Relaxed surfaces of Hf3Al3N (Fd-3m)

Miller indices refer to the conventional cell with roughly a = 12.2 Å. A slab's termination, or an adsorbate's site, needn't be the most stable one. Unless it was free, the lattice is the bulk crystal's, which may come from another functional.

A (111) slab (24 Al, 24 Hf and 8 N atoms), relaxed in RPBE with the first 28 atoms held:
56
Lattice="8.6723 0 0 -4.3361 7.5104 0 0 0 27.5319" pbc="T T F"
Al -0.758 2.066 6.078
Al 5.094 2.066 6.078
Al 2.168 7.133 6.078
Hf 2.168 1.867 6.52
Hf 0.533 4.699 6.52
Hf 3.803 4.699 6.52
Al -2.168 6.259 6.806
N 2.168 3.755 7.671
Al 4.373 0.021 7.751
Al 8.635 0.021 7.751
Al 6.504 3.712 7.751
Al 6.504 1.252 8.699
Hf 0.563 2.829 9.066
Hf 3.773 2.829 9.066
Hf 2.168 5.608 9.066
Al 2.168 0.456 9.202
Al -0.689 5.405 9.202
Al 5.025 5.405 9.202
Hf 4.907 0.33 10.864
Hf 8.101 0.33 10.864
Hf 6.504 3.095 10.864
N 0 2.503 11.282
N 4.336 2.503 11.282
Al -2.168 6.259 11.282
N 2.168 6.259 11.282
Hf 2.168 1.911 11.701
Hf 0.571 4.677 11.701
Hf 3.765 4.677 11.701
Al -2.168 4.547 13.336
Al -3.65 7.114 13.336
Al -0.686 7.114 13.336
Hf -0.577 2.17 13.472
Hf 4.913 2.17 13.472
Hf 2.168 6.925 13.472
Al 2.168 3.755 13.902
Al 2.168 1.267 14.85
N 6.504 1.252 14.816
Al 0.013 4.999 14.85
Al 4.323 4.999 14.85
Al -2.168 6.259 15.796
Hf 4.898 0.324 16.153
Hf 8.11 0.324 16.153
Hf 6.504 3.106 16.153
Al 0.722 2.92 16.423
Al 3.614 2.92 16.423
Al 2.168 5.425 16.423
Hf 2.168 0.585 17.913
Hf -0.578 5.34 17.913
Hf 4.914 5.34 17.913
N -2.168 3.759 18.449
N -4.333 7.509 18.449
N -0.003 7.509 18.449
Hf -0.634 2.138 18.716
Hf 4.97 2.138 18.716
Hf 2.168 6.99 18.716
Al 2.168 3.755 18.751

A (111) slab (24 Al, 24 Hf and 8 N atoms), relaxed in RPBE with the first 28 atoms held:
56
Lattice="8.6723 0 0 -4.3361 7.5104 0 0 0 27.5319" pbc="T T F"
Hf -0.632 2.138 6.327
Hf 4.968 2.138 6.327
Al 2.168 3.755 6.292
Hf 2.168 6.989 6.327
N -2.168 3.758 6.59
N -4.333 7.509 6.59
N -0.003 7.509 6.59
Hf 2.168 0.584 7.124
Hf -0.578 5.341 7.124
Hf 4.914 5.341 7.124
Al 0.723 2.921 8.627
Al 3.613 2.921 8.627
Al 2.168 5.424 8.627
Hf 4.897 0.324 8.885
Hf 8.112 0.324 8.885
Hf 6.504 3.108 8.885
Al -2.168 6.259 9.239
Al 2.168 1.252 10.209
N 6.504 1.252 10.209
Al 0 5.007 10.209
Al 4.336 5.007 10.209
Al 2.168 3.755 11.145
Hf -0.571 2.174 11.561
Hf 4.907 2.174 11.561
Hf 2.168 6.918 11.561
Al -2.168 4.542 11.701
Al -3.655 7.117 11.701
Al -0.681 7.117 11.701
Hf 2.168 1.916 13.358
Hf 0.575 4.675 13.358
Hf 3.761 4.675 13.358
N -0.005 2.501 13.762
N 4.341 2.501 13.762
Al -2.168 6.259 13.766
N 2.168 6.264 13.762
Hf 4.913 0.333 14.155
Hf 8.096 0.333 14.155
Hf 6.504 3.089 14.155
Al 2.168 0.455 15.845
Al -0.69 5.405 15.845
Al 5.026 5.405 15.845
Hf 0.559 2.826 15.981
Hf 3.777 2.826 15.981
Hf 2.168 5.613 15.981
Al 6.504 1.252 16.331
Al 4.377 0.024 17.29
Al 8.631 0.024 17.29
Al 6.504 3.708 17.29
N 2.168 3.755 17.371
Al -2.168 6.259 18.23
Hf 2.168 1.863 18.515
Hf 0.529 4.701 18.515
Hf 3.807 4.701 18.515
Al -0.757 2.067 18.967
Al 5.093 2.067 18.967
Al 2.168 7.133 18.967

A (111) slab with CO added as an adsorbate (24 Al, 1 C, 24 Hf, 8 N and 1 O atoms), relaxed in RPBE with the first 28 atoms held:
58
Lattice="8.6723 0 0 -4.3361 7.5104 0 0 0 27.5319" pbc="T T F"
Al -0.758 2.066 6.078
Al 5.094 2.066 6.078
Al 2.168 7.133 6.078
Hf 2.168 1.867 6.52
Hf 0.533 4.699 6.52
Hf 3.803 4.699 6.52
Al -2.168 6.259 6.806
N 2.168 3.755 7.671
Al 4.373 0.021 7.751
Al 8.635 0.021 7.751
Al 6.504 3.712 7.751
Al 6.504 1.252 8.699
Hf 0.563 2.829 9.066
Hf 3.773 2.829 9.066
Hf 2.168 5.608 9.066
Al 2.168 0.456 9.202
Al -0.689 5.405 9.202
Al 5.025 5.405 9.202
Hf 4.907 0.33 10.864
Hf 8.101 0.33 10.864
Hf 6.504 3.095 10.864
N 0 2.503 11.282
N 4.336 2.503 11.282
Al -2.168 6.259 11.282
N 2.168 6.259 11.282
Hf 2.168 1.911 11.701
Hf 0.571 4.677 11.701
Hf 3.765 4.677 11.701
Al -2.168 4.548 13.339
Al -3.649 7.115 13.339
Al -0.689 7.116 13.337
Hf -0.577 2.168 13.472
Hf 4.914 2.169 13.469
Hf 2.168 6.924 13.468
Al 2.167 3.758 13.901
N 6.5 1.25 14.807
Al 4.326 4.997 14.848
Al 2.157 1.27 14.856
Al 0.009 5 14.852
Al -2.163 6.269 15.76
Hf 4.895 0.332 16.15
Hf 8.105 0.32 16.145
Hf 6.493 3.104 16.156
Al 0.712 2.922 16.422
Al 3.607 2.922 16.415
Al 2.167 5.432 16.408
Hf 2.168 0.589 17.884
Hf -0.576 5.327 17.886
Hf 4.911 5.343 17.887
N -2.189 3.824 18.37
N -4.304 7.48 18.379
N -0.012 7.507 18.38
Al 2.154 3.796 18.739
Hf 2.177 6.982 18.727
Hf -0.657 2.096 18.829
Hf 4.932 2.157 18.831
C 6.576 1.434 20.2
O 5.467 1.517 20.865

A (111) slab with CO added as an adsorbate (24 Al, 1 C, 24 Hf, 8 N and 1 O atoms), relaxed in RPBE with the first 28 atoms held:
58
Lattice="8.6723 0 0 -4.3361 7.5104 0 0 0 27.5319" pbc="T T F"
Hf -0.632 2.138 6.327
Hf 4.968 2.138 6.327
Al 2.168 3.755 6.292
Hf 2.168 6.989 6.327
N -2.168 3.758 6.59
N -4.333 7.509 6.59
N -0.003 7.509 6.59
Hf 2.168 0.584 7.124
Hf -0.578 5.341 7.124
Hf 4.914 5.341 7.124
Al 0.723 2.921 8.627
Al 3.613 2.921 8.627
Al 2.168 5.424 8.627
Hf 4.897 0.324 8.885
Hf 8.112 0.324 8.885
Hf 6.504 3.108 8.885
Al -2.168 6.259 9.239
Al 2.168 1.252 10.209
N 6.504 1.252 10.209
Al 0 5.007 10.209
Al 4.336 5.007 10.209
Al 2.168 3.755 11.145
Hf -0.571 2.174 11.561
Hf 4.907 2.174 11.561
Hf 2.168 6.918 11.561
Al -2.168 4.542 11.701
Al -3.655 7.117 11.701
Al -0.681 7.117 11.701
Hf 3.759 4.677 13.343
Hf 2.165 1.917 13.35
Hf 0.576 4.674 13.354
N -0.005 2.501 13.767
N 4.334 2.499 13.754
Al -2.161 6.262 13.753
N 2.157 6.26 13.766
Hf 4.904 0.331 14.164
Hf 8.096 0.324 14.156
Hf 6.499 3.091 14.157
Al 2.164 0.446 15.831
Al -0.697 5.414 15.83
Al 5.017 5.423 15.811
Hf 0.533 2.805 15.969
Hf 3.762 2.851 15.953
Hf 2.172 5.604 15.97
Al 6.502 1.243 16.33
Al 6.45 3.721 17.221
Al 4.37 0.027 17.287
Al 8.624 0.007 17.293
N 2.163 3.738 17.343
Al -2.193 6.234 18.26
Hf 3.854 4.733 18.497
Hf 2.197 1.919 18.659
Hf 0.577 4.56 18.654
Al -0.888 2.08 18.811
Al 5.087 2.089 18.942
Al 2.17 7.13 18.969
C 0.822 3.013 20.051
O 1.294 1.939 20.625
